Relaxed point defects in Mg2SnO4 (P4122)

Each is one defect in a periodic cell, named by the atoms that it adds and removes. Nearby atoms may have rearranged, and its site needn't be the most stable one. Unless it was free, the lattice is the bulk crystal's, which may come from another functional.

O in place of one Sn atom (Mg32O65Sn15, charge -2), loosely relaxed in r2SCAN:
112
Lattice="6.113 6.113 -8.6356 6.113 -6.113 -8.6356 -6.113 6.113 -8.6356" pbc="T T T"
Mg 4.698 6.117 -23.758
O 6.049 4.574 -23.704
O 4.585 3.212 -21.706
O 4.574 6.034 -21.681
Mg 6.11 4.69 -21.588
O 7.662 3.179 -21.494
Mg 4.566 7.634 -20.525
O 2.957 4.615 -19.522
O 6.189 4.579 -19.509
O 6.169 1.535 -19.37
Sn 7.522 3.053 -19.408
O 2.922 7.682 -19.355
O 9.023 1.544 -19.349
Sn 1.533 3.018 -19.337
Mg 4.579 4.567 -18.327
O 7.691 2.919 -17.352
O 1.531 6.209 -17.351
O 1.554 9.03 -17.366
O 7.598 0.09 -17.342
Sn 9.156 1.415 -17.27
Mg 0.107 1.49 -17.27
Mg 5.961 1.493 -17.291
O 1.357 3.035 -17.346
Sn 3.051 7.536 -17.275
O 4.303 -0.045 -17.167
O 10.717 0.088 -17.204
O 4.738 3.053 -17.174
O 4.573 6.214 -17.195
O 3.002 0.719 -17.128
Mg 1.53 4.565 -16.213
Mg 7.579 4.558 -16.188
Mg 1.577 10.605 -16.136
O -0.062 1.524 -15.18
O 6.019 1.509 -15.216
O 9.309 1.54 -15.194
Sn 4.594 3.034 -15.182
O -0.071 7.67 -15.197
O 3.178 7.69 -15.195
O 5.981 -1.501 -15.066
O 9.306 -1.544 -15.061
Sn -1.414 3.047 -15.141
Mg -1.415 6.112 -15.127
Mg 4.691 6.105 -15.098
Sn -1.434 9.181 -15.13
O 3.171 -1.572 -14.977
Mg 4.574 0.082 -15.033
O -0.085 4.577 -15.038
O 3.153 4.622 -15.016
O 6.001 4.563 -15.012
O 3.297 1.592 -14.708
Mg 7.61 1.528 -14.079
Mg 1.543 1.55 -13.998
Mg 1.536 7.635 -14.021
O -1.556 3.175 -13.057
O -1.544 6.019 -13.061
O 4.547 -2.945 -13.019
Sn 9.158 -1.432 -12.955
O 4.591 3.289 -12.963
Mg -0.007 4.695 -12.958
Mg 6.087 4.694 -12.969
O 4.55 6.08 -13.008
O 7.646 -2.855 -12.922
Sn 3.059 -1.441 -12.903
Mg 6.134 -1.442 -12.931
O 1.531 -0.093 -12.851
O 4.598 -0.143 -12.932
O 7.667 -0.05 -12.9
O 7.665 3.167 -12.901
Sn 3.062 4.691 -12.949
O 1.529 6.039 -12.862
O 1.514 3.224 -12.838
Mg 4.544 1.563 -11.953
Mg -1.555 7.655 -11.902
O -3.267 7.677 -11.094
O 6.228 -1.57 -10.888
O -3.182 4.522 -10.947
O 2.921 -1.571 -10.837
Mg 1.405 0.001 -10.787
Mg 7.522 -0.016 -10.811
Sn 1.418 3.077 -10.78
Sn 7.531 3.058 -10.826
O 0.047 4.582 -10.84
O 2.905 4.579 -10.846
O 6.242 4.617 -10.835
Mg 1.401 6.124 -10.786
O 6.207 -4.609 -10.697
O 0.061 1.559 -10.715
O 2.904 1.566 -10.717
O 6.169 1.555 -10.747
Mg -1.602 4.512 -9.777
Mg 4.641 -1.559 -9.725
Mg 4.598 4.6 -9.736
O -4.308 6.018 -8.789
O 1.53 0.08 -8.701
Mg 6.108 1.424 -8.661
O 1.548 2.926 -8.703
O 4.524 -3.203 -8.561
O 4.572 0.077 -8.577
Mg -0.007 1.428 -8.618
Sn 3.053 1.422 -8.641
O -1.571 2.928 -8.552
O 4.554 2.926 -8.574
Mg 1.501 4.6 -7.542
O 3.195 1.56 -6.564
O -0.073 1.561 -6.536
Sn -1.435 3.066 -6.459
O 3.186 -1.573 -6.441
Mg 1.549 1.561 -5.345
Sn 3.043 -1.446 -4.376
O 1.518 -0.128 -4.336
Mg -1.503 1.54 -3.193
Mg 1.539 0.075 -2.247

O in place of one Sn atom (Mg32O65Sn15, charge -4), loosely relaxed in r2SCAN:
112
Lattice="6.113 6.113 -8.6356 6.113 -6.113 -8.6356 -6.113 6.113 -8.6356" pbc="T T T"
O 6.088 4.594 -23.65
Mg 4.698 6.142 -23.741
O 4.594 3.214 -21.674
O 4.577 6.047 -21.659
Sn 3.056 4.68 -21.572
Mg 6.135 4.725 -21.593
O 7.672 3.206 -21.484
O 2.956 4.599 -19.504
O 6.203 4.624 -19.509
O 6.159 1.562 -19.388
Sn 7.51 3.075 -19.415
O 2.954 7.652 -19.371
O 8.993 1.584 -19.344
Sn 1.506 2.991 -19.318
Mg 4.587 4.589 -18.337
O 7.648 2.978 -17.357
O 1.597 9.025 -17.395
O 7.56 0.137 -17.335
Mg 0.07 1.427 -17.267
Mg 5.921 1.48 -17.301
O 1.298 3.033 -17.335
O 1.56 6.211 -17.337
Mg 0.038 7.565 -17.284
Sn 3.072 7.561 -17.279
Sn 9.084 1.479 -17.241
O 4.725 3.068 -17.206
O 4.592 6.228 -17.206
O 10.537 0.156 -17.107
Mg 1.518 4.563 -16.213
Mg 7.576 4.605 -16.187
O 6.02 1.552 -15.187
O 9.271 1.605 -15.157
Sn 4.555 3.018 -15.219
O -0.05 7.668 -15.184
O 3.204 7.691 -15.192
Mg 4.611 0.074 -15.057
O -0.091 1.557 -15.146
Sn -1.429 3.074 -15.146
O 5.98 4.572 -15.05
Mg -1.415 6.143 -15.128
Mg 4.681 6.11 -15.114
Sn -1.375 9.212 -15.11
O 6.066 -1.545 -14.966
O 9.317 -1.539 -15.026
O -0.097 4.606 -15.047
O 3.137 4.624 -15.028
O 3.219 -1.587 -14.929
O 3.24 1.536 -14.914
Mg 7.601 1.518 -14.067
Mg 1.557 1.556 -14.039
Mg 1.558 7.672 -14.028
O -1.548 3.207 -13.071
O 4.539 3.243 -13.056
O -1.553 6.044 -13.067
O 4.555 -2.941 -12.994
O 7.694 3.145 -12.956
Mg -0.012 4.714 -12.965
Mg 6.091 4.678 -13.03
O 4.543 6.081 -13.043
O 7.672 -2.867 -12.882
Sn 3.081 -1.42 -12.899
Mg 6.142 -1.44 -12.904
O 4.608 -0.1 -12.926
O 7.678 -0.055 -12.879
O 1.513 3.218 -12.867
Sn 3.059 4.7 -12.943
O 1.524 6.064 -12.884
O 1.558 -0.059 -12.841
Mg -1.52 1.559 -11.902
Mg 4.584 1.602 -11.914
Mg -1.587 7.65 -11.875
Mg 4.575 7.64 -11.839
O 6.19 4.464 -11.069
O -3.179 4.471 -10.999
O -3.275 7.651 -11.006
O 6.232 -1.552 -10.874
Sn 7.558 3.026 -10.871
O 0.025 4.585 -10.875
O 2.871 4.607 -10.882
O 6.163 -4.57 -10.752
O 2.925 -1.54 -10.832
Mg 1.437 0.04 -10.78
Mg 7.549 -0.032 -10.788
Sn 1.434 3.12 -10.789
Mg 1.392 6.134 -10.781
O 6.203 1.515 -10.742
O 0.088 1.584 -10.719
O 2.931 1.597 -10.71
Mg -4.575 6.137 -10.701
Mg 4.645 -1.533 -9.716
Mg -1.63 4.558 -9.736
Mg 5.183 4.79 -9.449
O -5.321 5.751 -8.909
O 1.569 0.132 -8.695
O 1.565 2.963 -8.7
O -2.836 5.78 -8.702
O 4.479 -3.153 -8.554
O 4.589 0.122 -8.582
Mg 0.015 1.455 -8.619
Sn 3.093 1.5 -8.638
O 4.636 2.973 -8.55
O -1.528 2.91 -8.542
O -1.329 5.947 -8.401
Mg -4.347 4.737 -7.669
Mg 1.515 4.645 -7.548
O 3.218 1.604 -6.561
O 3.186 -1.521 -6.455
O -0.057 1.556 -6.532
Sn -1.404 3.079 -6.447
Mg 1.555 1.574 -5.34
Sn 3.031 -1.427 -4.387
O 1.518 -0.114 -4.355

O in place of one Sn atom (Mg32O65Sn15, charge -1, atomic moments summing to 0.9 μB), loosely relaxed in r2SCAN:
112
Lattice="6.113 6.113 -8.6356 6.113 -6.113 -8.6356 -6.113 6.113 -8.6356" pbc="T T T"
Mg 4.693 6.118 -23.753
O 6.05 4.578 -23.7
O 4.578 3.206 -21.691
O 4.571 6.033 -21.676
Mg 6.113 4.694 -21.588
O 7.671 3.183 -21.501
Mg 4.566 7.632 -20.523
O 2.951 4.604 -19.513
O 6.198 4.58 -19.515
O 6.179 1.533 -19.365
O 9.028 1.543 -19.35
Sn 7.532 3.056 -19.417
O 2.921 7.69 -19.35
Sn 1.515 3.038 -19.324
Mg 4.589 4.576 -18.336
O 7.692 2.921 -17.354
O 1.56 9.042 -17.361
O 7.602 0.094 -17.341
O 3.052 0.782 -17.261
Sn 9.161 1.419 -17.271
Mg 0.065 1.535 -17.26
Mg 6.029 1.532 -17.286
O 1.365 3.035 -17.337
O 1.53 6.213 -17.346
Sn 3.052 7.533 -17.27
O 4.266 -0.017 -17.189
O 10.722 0.095 -17.202
O 4.737 3.037 -17.205
O 4.574 6.213 -17.195
Mg 1.514 4.575 -16.207
Mg 7.588 4.565 -16.192
Mg 1.585 10.583 -16.105
O -0.077 1.532 -15.18
O 6.004 1.511 -15.216
O 9.3 1.543 -15.192
Sn 4.593 3.041 -15.22
O -0.071 7.672 -15.188
O 3.181 7.689 -15.19
O 5.992 -1.506 -15.068
Sn -1.43 3.056 -15.125
Mg -1.42 6.117 -15.119
Mg 4.693 6.103 -15.103
Sn -1.433 9.18 -15.121
O 3.193 -1.564 -14.982
O 9.303 -1.548 -15.049
Mg 4.619 0.059 -15.014
O -0.095 4.579 -15.029
O 3.153 4.602 -15.029
O 6.002 4.557 -15.021
O 3.236 1.534 -14.93
Mg 7.606 1.528 -14.07
Mg 1.526 1.541 -14.015
Mg 1.535 7.632 -14.018
O 4.561 -2.938 -13.015
O 4.587 -0.108 -12.953
O -1.57 3.182 -13.042
O 4.548 3.218 -13.031
Mg -0.012 4.694 -12.956
Sn 3.053 4.68 -12.959
Mg 6.085 4.67 -12.982
O -1.554 6.025 -13.045
O 4.555 6.051 -13.009
O 7.665 -2.892 -12.879
Sn 3.065 -1.44 -12.906
Mg 6.131 -1.444 -12.923
Sn 9.161 -1.432 -12.947
O 1.544 -0.088 -12.863
O 7.659 -0.062 -12.897
O 1.525 3.205 -12.853
O 7.653 3.175 -12.893
O 1.53 6.031 -12.867
Mg 4.563 1.556 -11.898
Mg -1.539 7.654 -11.893
O -3.246 7.648 -10.979
O 6.216 -1.559 -10.884
O -3.2 4.548 -10.923
O 2.91 4.564 -10.859
O 2.927 -1.565 -10.844
Mg 1.41 0.003 -10.787
Mg 7.524 -0.012 -10.803
Sn 1.421 3.066 -10.787
Sn 7.534 3.062 -10.818
O 0.053 4.577 -10.844
O 6.223 4.609 -10.837
Mg 1.408 6.119 -10.79
O 6.212 -4.605 -10.69
O 0.06 1.557 -10.719
O 2.91 1.563 -10.712
O 6.18 1.557 -10.731
Mg -1.594 4.474 -9.799
Mg 4.63 -1.548 -9.714
Mg 4.586 4.598 -9.723
O 1.53 0.081 -8.702
O 1.551 2.928 -8.707
O -4.259 6.085 -8.718
O 4.521 -3.193 -8.553
O 4.572 0.081 -8.569
Mg -0.004 1.426 -8.625
Sn 3.051 1.421 -8.635
Mg 6.107 1.426 -8.646
O 4.551 2.928 -8.565
O -1.57 2.93 -8.547
Mg 1.514 4.597 -7.548
O 3.193 1.563 -6.559
O -0.075 1.557 -6.54
Sn -1.431 3.059 -6.455
O 3.176 -1.566 -6.426
Mg 1.541 1.556 -5.371
Sn 3.036 -1.44 -4.363
O 1.514 -0.109 -4.317
Mg -1.504 1.528 -3.2
Mg 1.49 0.06 -2.257

O in place of one Sn atom (Mg32O65Sn15, charge -3, atomic moments summing to 0.9 μB), loosely relaxed in r2SCAN:
112
Lattice="6.113 6.113 -8.6356 6.113 -6.113 -8.6356 -6.113 6.113 -8.6356" pbc="T T T"
Mg 4.673 6.141 -23.718
O 6.036 4.571 -23.627
O 4.567 3.195 -21.652
Sn 3.038 4.664 -21.556
Mg 6.112 4.718 -21.577
O 4.554 6.034 -21.644
O 7.676 3.212 -21.512
O 2.948 4.576 -19.492
O 6.208 4.618 -19.513
O 6.18 1.568 -19.373
O 9.01 1.587 -19.351
Sn 7.531 3.083 -19.432
O 2.943 7.651 -19.368
Sn 1.505 2.98 -19.296
Mg 4.593 4.586 -18.335
O 7.681 2.979 -17.364
O 1.569 9.007 -17.379
O 7.591 0.147 -17.328
Sn 9.128 1.475 -17.252
Mg 6.048 1.581 -17.267
O 1.308 3.013 -17.317
O 1.547 6.201 -17.337
Mg 0.02 7.546 -17.276
Sn 3.057 7.547 -17.282
Mg 0.104 1.402 -17.229
O 4.754 3.071 -17.205
O 4.588 6.235 -17.211
O 4.841 -0.107 -17.118
O 10.583 0.148 -17.097
Mg 1.512 4.554 -16.211
Mg 7.584 4.603 -16.185
O 6.037 1.57 -15.183
O 9.278 1.597 -15.161
Sn 4.556 3.037 -15.222
O -0.07 7.665 -15.175
O 3.19 7.709 -15.202
O -0.096 1.546 -15.128
Sn -1.424 3.071 -15.135
Mg -1.428 6.127 -15.119
Mg 4.682 6.115 -15.117
Sn -1.421 9.183 -15.086
O 9.297 -1.553 -15.011
O 3.194 -1.533 -15.024
O 6.035 -1.514 -15.016
Mg 4.649 0.111 -15.013
O -0.097 4.603 -15.037
O 3.138 4.629 -15.032
O 5.984 4.578 -15.046
O 3.26 1.533 -14.935
Mg 7.618 1.519 -14.055
Mg 1.572 1.564 -14.057
Mg 1.544 7.656 -14.03
O -1.556 3.206 -13.054
O 4.545 3.242 -13.058
O 4.533 -2.922 -13.035
Mg -0.004 4.714 -12.966
Mg 6.087 4.669 -13.028
O -1.556 6.043 -13.043
O 4.549 6.086 -13.048
O 7.663 -2.903 -12.864
Mg 6.132 -1.454 -12.907
Sn 3.064 -1.401 -12.94
O 1.544 -0.058 -12.865
O 4.606 -0.099 -12.941
O 7.661 -0.071 -12.877
O 7.698 3.146 -12.937
O 1.524 3.219 -12.874
Sn 3.065 4.704 -12.942
O 1.531 6.064 -12.881
Mg -1.522 1.549 -11.898
Mg 4.582 1.6 -11.911
Mg -1.588 7.643 -11.84
O 6.191 4.477 -11.051
O -3.189 4.476 -10.96
O 6.224 -1.575 -10.877
O 2.933 -1.539 -10.864
Sn 7.551 3.021 -10.86
O 0.045 4.59 -10.878
O 2.878 4.608 -10.882
O -3.276 7.59 -10.924
Mg 1.438 0.037 -10.79
Mg 7.532 -0.046 -10.784
Sn 1.449 3.112 -10.797
Mg 1.411 6.136 -10.78
O 6.155 -4.582 -10.739
O 6.197 1.515 -10.738
O 0.089 1.588 -10.724
O 2.932 1.589 -10.718
Mg -1.592 4.521 -9.795
Mg 4.637 -1.537 -9.718
Mg 5.165 4.77 -9.445
O -5.203 5.746 -8.878
O -2.621 6.136 -8.861
O 1.56 0.124 -8.703
O 1.564 2.963 -8.706
O 4.576 0.112 -8.576
Mg 0.013 1.457 -8.632
Sn 3.08 1.487 -8.649
O -1.56 2.939 -8.564
O 4.489 -3.153 -8.547
O 4.624 2.965 -8.533
Mg -4.569 4.583 -7.556
Mg 1.533 4.641 -7.555
O 3.193 1.583 -6.563
O -0.076 1.576 -6.549
Sn -1.426 3.092 -6.477
O 3.182 -1.531 -6.435
Mg 1.531 1.558 -5.356
Sn 3.033 -1.425 -4.368
O 1.512 -0.112 -4.332
Mg -1.536 1.54 -3.219
Mg 1.446 0 -2.129

O in place of one Sn atom (Mg32O65Sn15, charge +1, atomic moments summing to 2.5 μB), loosely relaxed in r2SCAN:
112
Lattice="6.113 6.113 -8.6356 6.113 -6.113 -8.6356 -6.113 6.113 -8.6356" pbc="T T T"
Mg 4.696 6.115 -23.756
O 6.047 4.579 -23.695
O 4.566 3.21 -21.686
O 4.575 6.042 -21.674
Mg 6.111 4.695 -21.589
O 7.668 3.184 -21.499
Mg 4.569 7.639 -20.521
O 2.929 4.57 -19.521
O 6.192 4.572 -19.509
Sn 7.537 3.055 -19.418
O 2.923 7.685 -19.353
O 6.169 1.539 -19.342
O 9.03 1.549 -19.344
Mg 4.58 4.639 -18.381
O 1.419 3.043 -17.353
O 1.538 6.208 -17.351
O 1.559 9.038 -17.364
O 7.606 0.094 -17.333
O 3.052 0.749 -17.268
Sn 9.162 1.42 -17.271
Mg 0.039 1.488 -17.257
Mg 6.064 1.487 -17.285
O 7.659 2.924 -17.344
Sn 3.053 7.542 -17.269
O 4.253 -0.03 -17.199
O 10.723 0.096 -17.209
O 4.686 3.045 -17.189
O 4.565 6.207 -17.191
Mg 1.523 4.639 -16.162
Mg 7.63 4.587 -16.203
Mg 1.579 10.548 -16.088
O -0.066 1.54 -15.2
O 5.973 1.519 -15.227
O 9.3 1.548 -15.2
O -0.07 7.673 -15.186
O 3.178 7.684 -15.186
O 5.999 -1.511 -15.065
O 9.302 -1.545 -15.052
Sn -1.436 3.056 -15.121
Sn 4.634 3.062 -15.123
O 6.014 4.558 -15.055
Mg -1.419 6.119 -15.122
Mg 4.686 6.118 -15.105
Sn -1.434 9.18 -15.125
O 3.198 -1.561 -14.983
Mg 4.63 0.017 -15.028
O 3.215 1.538 -14.963
O -0.09 4.572 -15.034
O 3.174 4.57 -15.021
Mg 7.609 1.528 -14.07
Mg 1.479 1.538 -13.976
Mg 1.531 7.639 -14.019
O 4.572 -2.926 -13.01
Sn 9.17 -1.414 -12.972
O 4.57 -0.081 -12.975
O -1.566 3.183 -13.042
O 4.544 3.201 -13.024
Mg -0.01 4.695 -12.953
Mg 6.094 4.682 -12.958
O -1.556 6.022 -13.045
O 4.568 6.041 -13.01
O 7.671 -2.912 -12.884
Sn 3.063 -1.442 -12.904
Mg 6.121 -1.43 -12.947
O 1.544 -0.09 -12.862
O 7.648 -0.072 -12.896
O 1.537 3.21 -12.857
O 7.642 3.186 -12.899
Sn 3.046 4.699 -12.935
O 1.527 6.041 -12.868
Mg 4.561 1.548 -11.857
Mg -1.488 7.651 -11.932
O 6.2 -1.556 -10.852
O -3.207 4.553 -10.923
O 2.912 4.568 -10.855
O -3.227 7.649 -10.947
Sn 7.583 -3.048 -10.785
O 2.918 -1.565 -10.845
Mg 1.409 0.006 -10.785
Mg 7.529 0.004 -10.802
Sn 1.422 3.066 -10.782
Sn 7.531 3.054 -10.818
O 0.057 4.58 -10.849
O 6.214 4.603 -10.841
Mg 1.407 6.116 -10.786
O 6.244 -4.595 -10.678
O 0.059 1.559 -10.721
O 2.906 1.564 -10.712
O 6.183 1.551 -10.729
Mg -1.587 4.437 -9.818
Mg 4.584 -1.527 -9.704
Mg 4.58 4.587 -9.715
O 1.533 0.087 -8.706
O 1.547 2.927 -8.707
O -4.257 6.081 -8.707
O 4.556 -3.191 -8.562
O 4.569 0.086 -8.565
Mg -0.004 1.425 -8.628
Sn 3.051 1.432 -8.635
Mg 6.106 1.425 -8.643
O 4.556 2.928 -8.565
O -1.569 2.925 -8.544
Mg 1.52 4.586 -7.556
O 3.198 1.564 -6.559
O -0.079 1.55 -6.542
Sn -1.429 3.051 -6.456
O 3.183 -1.564 -6.425
Mg 1.544 1.549 -5.415
Sn 3.039 -1.445 -4.366
O 1.534 -0.079 -4.295
Mg -1.505 1.529 -3.202
Mg 1.471 0.015 -2.241

Mg in place of one O atom (Mg33O63Sn16, charge +2), loosely relaxed in r2SCAN:
112
Lattice="6.113 6.113 -8.6356 6.113 -6.113 -8.6356 -6.113 6.113 -8.6356" pbc="T T T"
Mg 4.721 6.121 -23.756
O 6.045 4.565 -23.677
O 4.569 3.19 -21.664
O 4.615 6.062 -21.675
Sn 3.1 4.725 -21.579
Mg 6.139 4.706 -21.599
O 7.693 3.195 -21.506
Mg 4.569 7.646 -20.501
Sn 7.503 2.996 -19.464
O 2.983 4.582 -19.503
O 6.216 4.567 -19.513
O 6.165 1.497 -19.37
O 9.026 1.523 -19.365
O 2.909 1.521 -19.339
O 2.915 7.699 -19.335
Mg 4.619 4.585 -18.334
O 7.689 2.893 -17.399
O 1.579 0.109 -17.264
Mg 0.041 1.425 -17.264
Mg 6.107 1.408 -17.259
Sn 9.146 1.384 -17.29
O 1.54 2.943 -17.347
O 1.506 6.195 -17.34
Sn 3.022 7.548 -17.258
O 1.547 9.044 -17.327
O 4.564 0.071 -17.163
O 10.709 0.116 -17.212
Sn 3.095 1.478 -17.192
O 4.585 2.922 -17.236
O 4.524 6.178 -17.133
Mg 1.49 4.583 -16.174
O 6.079 1.529 -15.189
O -0.062 1.574 -15.21
O 9.324 1.558 -15.211
O -0.122 7.629 -15.187
O 3.137 7.724 -15.166
Mg 4.703 0.056 -15.071
O 3.289 1.672 -15.149
Sn -1.442 3.04 -15.094
Sn 4.932 3.257 -15.143
Mg -1.472 6.129 -15.072
Sn -1.43 9.178 -15.097
O 6.056 -1.594 -15.01
O 9.319 -1.553 -15.036
O 3.219 -1.543 -14.997
O -0.156 4.587 -15.032
O 3.082 4.605 -14.999
Mg 4.387 6.161 -15.042
Mg 1.592 1.548 -14.06
Mg 7.661 1.56 -14.048
Mg 1.484 7.629 -14.008
O 4.578 -2.942 -13.006
Mg 6.172 -1.391 -12.964
O 4.595 -0.101 -12.958
O -1.635 3.189 -13.04
O 4.512 3.203 -12.952
O -1.64 6.028 -13.022
O 4.509 6.008 -13.005
Sn 3.082 -1.44 -12.922
O 1.583 -0.075 -12.878
O 7.709 -0.034 -12.892
O 1.471 3.16 -12.85
Sn 2.981 4.624 -12.948
Mg -0.06 4.696 -12.931
O 1.487 6.015 -12.863
O 7.714 -2.865 -12.848
O 7.588 3.212 -12.845
Mg 5.954 4.648 -12.726
Mg 4.546 1.54 -11.86
Mg -1.557 7.64 -11.857
Mg 4.578 7.623 -11.852
O 6.316 -1.517 -10.93
O 0.011 4.544 -10.854
O -3.253 4.596 -10.879
Sn 7.623 -3.048 -10.781
Mg 1.394 0.002 -10.828
Mg 7.586 0.029 -10.814
Sn 1.367 3.045 -10.779
Sn 7.509 3.054 -10.757
O 2.87 4.521 -10.846
O 6.188 4.61 -10.767
Mg 1.387 6.076 -10.788
O 6.218 -4.548 -10.724
O 2.929 -1.561 -10.741
O 0.045 1.5 -10.679
O 2.864 1.523 -10.672
O 6.162 1.534 -10.691
Mg -4.682 6.119 -10.652
Mg 4.783 -1.492 -9.886
Mg -1.574 4.596 -9.681
Mg 4.531 4.582 -9.684
O 1.494 2.891 -8.681
O 1.532 6.154 -8.713
O 4.389 -3.014 -8.557
O 4.408 -0.038 -8.564
Mg -0.065 1.406 -8.635
Mg 6.082 1.399 -8.622
Sn 3.019 1.482 -8.616
Mg 2.728 -1.631 -8.462
O 1.535 -0.001 -8.53
O -1.563 2.904 -8.52
O 4.54 2.899 -8.548
Mg -4.551 4.587 -7.517
Mg 1.528 4.581 -7.541
Mg 1.086 -0.568 -6.621
O -0.073 1.369 -6.51
O 3.142 1.557 -6.543
Sn -1.434 3.051 -6.452
O 3.038 -1.527 -6.445
Mg 1.537 1.708 -5.33
O 1.404 -0.168 -4.59
Sn 2.996 -1.458 -4.31

Mg in place of one O atom (Mg33O63Sn16, charge +4), loosely relaxed in r2SCAN:
112
Lattice="6.113 6.113 -8.6356 6.113 -6.113 -8.6356 -6.113 6.113 -8.6356" pbc="T T T"
Mg 4.695 6.11 -23.758
O 6.028 4.562 -23.666
O 4.531 3.186 -21.656
O 4.618 6.071 -21.677
Mg 6.119 4.688 -21.586
Sn 3.095 4.762 -21.553
O 7.684 3.189 -21.507
Mg 4.567 7.648 -20.503
Sn 7.49 2.986 -19.473
O 6.195 4.546 -19.491
O 2.983 4.602 -19.467
O 2.9 1.534 -19.366
O 6.137 1.497 -19.357
O 9.007 1.503 -19.37
O 2.928 7.71 -19.329
Mg 4.615 4.578 -18.304
O 7.646 2.87 -17.398
O 1.529 0.053 -17.32
Mg 0.013 1.403 -17.276
Sn 3.039 1.375 -17.285
Mg 6.1 1.432 -17.259
Sn 9.124 1.374 -17.288
O 1.56 2.91 -17.323
O 1.536 6.195 -17.31
Sn 3.045 7.549 -17.259
O 1.561 9.035 -17.318
O 4.57 0.066 -17.17
O 10.683 0.111 -17.208
Mg -0.006 7.524 -17.244
O 4.525 2.918 -17.112
O 4.567 6.169 -17.096
Mg 1.511 4.573 -16.183
Mg 1.537 10.68 -16.146
O 3.091 1.44 -15.169
O -0.1 1.555 -15.228
O 9.292 1.572 -15.213
O -0.144 7.641 -15.177
O 3.15 7.716 -15.161
Mg 4.689 -0.071 -15.109
O 5.997 1.602 -15.143
Sn 4.469 2.884 -15.059
Sn -1.45 3.038 -15.113
Mg -1.424 6.113 -15.092
Mg 4.442 6.234 -15.054
Sn -1.45 9.182 -15.076
O 3.211 -1.573 -15.001
O 6.066 -1.598 -15.011
O 9.295 -1.572 -15.017
O 3.251 4.546 -15.016
O -0.123 4.563 -15.047
Mg 1.447 1.476 -14.008
Mg 7.655 1.589 -14.035
Mg 1.477 7.661 -14.025
O -1.615 3.186 -13.056
O 4.586 -2.939 -13.006
O 4.578 -0.087 -12.998
O 4.596 3.222 -13.048
Mg -0.036 4.692 -12.961
O -1.612 6.024 -13.041
O 4.578 5.995 -13.049
Sn 3.07 -1.447 -12.918
Mg 6.166 -1.354 -12.941
O 1.557 -0.109 -12.85
O 7.701 0.006 -12.877
O 1.556 3.171 -12.89
O 7.586 3.253 -12.861
Sn 3.013 4.684 -12.91
O 1.515 6.027 -12.899
O 7.692 -2.776 -12.794
Mg 6.029 4.674 -12.698
Mg 4.584 1.517 -11.853
Mg -1.556 7.636 -11.879
Mg 4.568 7.639 -11.845
O 6.302 -1.476 -10.895
O 0.037 4.536 -10.891
O 2.907 4.524 -10.857
O -3.239 4.607 -10.88
Mg 1.386 -0.018 -10.82
Mg 7.589 0.051 -10.796
Sn 1.387 3.035 -10.807
O 6.183 4.605 -10.768
Mg 1.366 6.082 -10.777
O 6.217 -4.525 -10.736
Sn 7.606 -3.004 -10.748
O 2.921 -1.575 -10.74
O 0.059 1.505 -10.706
O 2.895 1.534 -10.722
O 6.175 1.559 -10.683
Sn 7.53 3.068 -10.743
Mg 4.764 -1.485 -9.866
Mg -1.544 4.572 -9.701
Mg 4.549 4.585 -9.659
Mg -0.04 1.416 -8.66
Sn 3.062 1.505 -8.677
O 1.52 2.894 -8.717
O 1.498 6.155 -8.694
O 4.361 -3.016 -8.562
O 1.569 0.016 -8.589
O 4.436 -0.008 -8.565
Mg 2.674 -1.676 -8.479
O -1.536 2.895 -8.515
O 4.546 2.911 -8.52
Mg 1.537 4.562 -7.55
Mg 1.59 -0.097 -6.619
O 3.033 1.483 -6.553
O 3.066 -1.497 -6.459
O -0.018 1.379 -6.499
Sn -1.431 3.05 -6.448
Mg 1.482 1.823 -5.213
O 1.434 -0.129 -4.572
Sn 3.03 -1.46 -4.302
Mg 1.407 0.017 -2.075
